Relaxed surfaces of Ni3Be2 (I4/mmm)

Miller indices refer to the conventional cell with roughly a = 2.6 Å, c = 13.6 Å. A slab's termination, or an adsorbate's site, needn't be the most stable one. Unless it was free, the lattice is the bulk crystal's, which may come from another functional.

A (001) slab (4 Be and 6 Ni atoms), relaxed in RPBE:
10
Lattice="2.5864 0 0 0 2.5864 0 0 0 26.4566" pbc="T T F"
Ni 0 0 7.003
Be 1.293 1.293 8.276
Ni 0 0 9.667
Be 1.293 1.293 11.025
Ni 0 0 12.35
Ni 1.293 1.293 14.106
Be 0 0 15.431
Ni 1.293 1.293 16.79
Be 0 0 18.181
Ni 1.293 1.293 19.454

A (001) slab with H added as an adsorbate (16 Be, 1 H and 24 Ni atoms), relaxed in RPBE with the first 28 atoms held:
41
Lattice="5.1728 0 0 0 5.1728 0 0 0 26.4566" pbc="T T F"
Ni 0 0 5.753
Ni 2.586 0 5.753
Ni 0 2.586 5.753
Ni 2.586 2.586 5.753
Be 1.293 1.293 7.026
Be 3.88 1.293 7.026
Be 1.293 3.88 7.026
Be 3.88 3.88 7.026
Ni 0 0 8.417
Ni 2.586 0 8.417
Ni 0 2.586 8.417
Ni 2.586 2.586 8.417
Be 1.293 1.293 9.775
Be 3.88 1.293 9.775
Be 1.293 3.88 9.775
Be 3.88 3.88 9.775
Ni 0 0 11.1
Ni 2.586 0 11.1
Ni 0 2.586 11.1
Ni 2.586 2.586 11.1
Ni 1.293 1.293 12.856
Ni 3.88 1.293 12.856
Ni 1.293 3.88 12.856
Ni 3.88 3.88 12.856
Be 0 0 14.181
Be 2.586 0 14.181
Be 0 2.586 14.181
Be 2.586 2.586 14.181
Ni 1.296 1.296 15.541
Ni 3.877 1.296 15.541
Ni 1.296 3.877 15.541
Ni 3.877 3.877 15.541
Be 0 0 16.899
Be 2.586 0 16.932
Be 0 2.586 16.932
Be 2.586 2.586 16.954
Ni 1.288 1.288 18.222
Ni 3.885 1.288 18.222
Ni 1.288 3.885 18.222
Ni 3.885 3.885 18.222
H 0 0 18.671

A (001) slab with H added as an adsorbate (16 Be, 1 H and 24 Ni atoms), relaxed in RPBE with the first 28 atoms held:
41
Lattice="5.1728 0 0 0 5.1728 0 0 0 26.4566" pbc="T T F"
Ni 0 0 5.753
Ni 2.586 0 5.753
Ni 0 2.586 5.753
Ni 2.586 2.586 5.753
Be 1.293 1.293 7.026
Be 3.88 1.293 7.026
Be 1.293 3.88 7.026
Be 3.88 3.88 7.026
Ni 0 0 8.417
Ni 2.586 0 8.417
Ni 0 2.586 8.417
Ni 2.586 2.586 8.417
Be 1.293 1.293 9.775
Be 3.88 1.293 9.775
Be 1.293 3.88 9.775
Be 3.88 3.88 9.775
Ni 0 0 11.1
Ni 2.586 0 11.1
Ni 0 2.586 11.1
Ni 2.586 2.586 11.1
Ni 1.293 1.293 12.856
Ni 3.88 1.293 12.856
Ni 1.293 3.88 12.856
Ni 3.88 3.88 12.856
Be 0 0 14.181
Be 2.586 0 14.181
Be 0 2.586 14.181
Be 2.586 2.586 14.181
Ni 1.293 1.297 15.54
Ni 3.88 1.296 15.544
Ni 1.293 3.876 15.54
Ni 3.88 3.877 15.544
Be 0.013 0 16.912
Be 2.574 0 16.912
Be 0 2.586 16.94
Be 2.586 2.586 16.94
Ni 1.293 1.264 18.239
Ni 3.88 1.289 18.192
Ni 1.293 3.909 18.239
Ni 3.88 3.884 18.192
H 1.293 0 19.28

A (001) slab with H added as an adsorbate (16 Be, 1 H and 24 Ni atoms), relaxed in RPBE with the first 28 atoms held:
41
Lattice="5.1728 0 0 0 5.1728 0 0 0 26.4566" pbc="T T F"
Ni 0 0 5.753
Ni 2.586 0 5.753
Ni 0 2.586 5.753
Ni 2.586 2.586 5.753
Be 1.293 1.293 7.026
Be 3.88 1.293 7.026
Be 1.293 3.88 7.026
Be 3.88 3.88 7.026
Ni 0 0 8.417
Ni 2.586 0 8.417
Ni 0 2.586 8.417
Ni 2.586 2.586 8.417
Be 1.293 1.293 9.775
Be 3.88 1.293 9.775
Be 1.293 3.88 9.775
Be 3.88 3.88 9.775
Ni 0 0 11.1
Ni 2.586 0 11.1
Ni 0 2.586 11.1
Ni 2.586 2.586 11.1
Ni 1.293 1.293 12.856
Ni 3.88 1.293 12.856
Ni 1.293 3.88 12.856
Ni 3.88 3.88 12.856
Be 0 0 14.181
Be 2.586 0 14.181
Be 0 2.586 14.181
Be 2.586 2.586 14.181
Ni 1.293 1.293 15.541
Ni 3.88 1.293 15.545
Ni 1.293 3.88 15.545
Ni 3.88 3.88 15.535
Be 2.59 2.59 16.919
Be 5.169 2.59 16.919
Be 2.59 5.169 16.919
Be 5.169 5.169 16.919
Ni 1.293 1.293 18.173
Ni 3.88 1.293 18.214
Ni 1.293 3.88 18.214
Ni 3.88 3.88 18.181
H 1.293 1.293 19.668

A (001) slab with OH added as an adsorbate (16 Be, 1 H, 24 Ni and 1 O atoms), relaxed in RPBE with the first 28 atoms held:
42
Lattice="5.1728 0 0 0 5.1728 0 0 0 26.4566" pbc="T T F"
Ni 0 0 5.753
Ni 2.586 0 5.753
Ni 0 2.586 5.753
Ni 2.586 2.586 5.753
Be 1.293 1.293 7.026
Be 3.88 1.293 7.026
Be 1.293 3.88 7.026
Be 3.88 3.88 7.026
Ni 0 0 8.417
Ni 2.586 0 8.417
Ni 0 2.586 8.417
Ni 2.586 2.586 8.417
Be 1.293 1.293 9.775
Be 3.88 1.293 9.775
Be 1.293 3.88 9.775
Be 3.88 3.88 9.775
Ni 0 0 11.1
Ni 2.586 0 11.1
Ni 0 2.586 11.1
Ni 2.586 2.586 11.1
Ni 1.293 1.293 12.856
Ni 3.88 1.293 12.856
Ni 1.293 3.88 12.856
Ni 3.88 3.88 12.856
Be 0 0 14.181
Be 2.586 0 14.181
Be 0 2.586 14.181
Be 2.586 2.586 14.181
Ni 1.304 1.293 15.539
Ni 3.869 1.293 15.539
Ni 1.298 3.88 15.546
Ni 3.875 3.88 15.546
Be 0 2.6 16.875
Be 2.586 2.641 16.943
Be 2.586 5.123 16.94
Be 0 5.155 16.883
Ni 1.3 1.292 18.128
Ni 3.873 1.292 18.128
Ni 1.235 3.884 18.264
Ni 3.938 3.884 18.264
O 0 3.772 19.798
H 0 4.599 20.311

A (001) slab with OH added as an adsorbate (16 Be, 1 H, 24 Ni and 1 O atoms), relaxed in RPBE with the first 28 atoms held:
42
Lattice="5.1728 0 0 0 5.1728 0 0 0 26.4566" pbc="T T F"
Ni 0 0 5.753
Ni 2.586 0 5.753
Ni 0 2.586 5.753
Ni 2.586 2.586 5.753
Be 1.293 1.293 7.026
Be 3.88 1.293 7.026
Be 1.293 3.88 7.026
Be 3.88 3.88 7.026
Ni 0 0 8.417
Ni 2.586 0 8.417
Ni 0 2.586 8.417
Ni 2.586 2.586 8.417
Be 1.293 1.293 9.775
Be 3.88 1.293 9.775
Be 1.293 3.88 9.775
Be 3.88 3.88 9.775
Ni 0 0 11.1
Ni 2.586 0 11.1
Ni 0 2.586 11.1
Ni 2.586 2.586 11.1
Ni 1.293 1.293 12.856
Ni 3.88 1.293 12.856
Ni 1.293 3.88 12.856
Ni 3.88 3.88 12.856
Be 0 0 14.181
Be 2.586 0 14.181
Be 0 2.586 14.181
Be 2.586 2.586 14.181
Ni 1.305 1.305 15.544
Ni 3.868 1.305 15.544
Ni 1.305 3.868 15.544
Ni 3.868 3.868 15.544
Be 0 0 16.778
Be 2.586 0 16.928
Be 0 2.586 16.928
Be 2.586 2.586 17.003
Ni 1.26 1.26 18.204
Ni 3.913 1.26 18.204
Ni 1.26 3.913 18.204
Ni 3.913 3.913 18.204
O 0 0 19.467
H 0 0 20.441
